Relaxed surfaces of Sc5Ge2Sb2 (Cmce)

Miller indices refer to the conventional cell with roughly a = 14.3 Å, b = 7.5 Å, c = 7.5 Å. A slab's termination, or an adsorbate's site, needn't be the most stable one. Unless it was free, the lattice is the bulk crystal's, which may come from another functional.

A (100) slab (8 Ge, 8 Sb and 20 Sc atoms, net moment 4 μB), relaxed in r2SCAN:
36
Lattice="7.451 0 0 0 7.4655 0 0 0 27.8585" pbc="T T F"
Sb 0 0 7.418
Sb 3.726 3.733 7.418
Sc 4.973 1.251 8.569
Sc 1.248 2.482 8.569
Sc 6.203 4.984 8.569
Sc 2.478 6.214 8.569
Sc 0 0 10.374
Ge 2.693 1.031 10.372
Ge 6.419 2.701 10.372
Sc 3.726 3.733 10.374
Ge 1.032 4.764 10.372
Ge 4.758 6.434 10.372
Sc 4.929 1.209 12.144
Sc 1.204 2.524 12.144
Sc 6.247 4.942 12.144
Sc 2.522 6.257 12.144
Sb 0 0 13.296
Sb 3.726 3.733 13.296
Sb 3.726 0 14.563
Sb 0 3.733 14.563
Sc 1.204 1.209 15.714
Sc 4.929 2.524 15.714
Sc 2.522 4.942 15.714
Sc 6.247 6.257 15.714
Sc 3.726 0 17.484
Ge 6.419 1.031 17.487
Ge 2.693 2.701 17.487
Sc 0 3.733 17.484
Ge 4.758 4.764 17.487
Ge 1.032 6.434 17.487
Sc 1.248 1.251 19.289
Sc 4.973 2.482 19.289
Sc 2.478 4.984 19.289
Sc 6.203 6.214 19.289
Sb 3.726 0 20.44
Sb 0 3.733 20.44
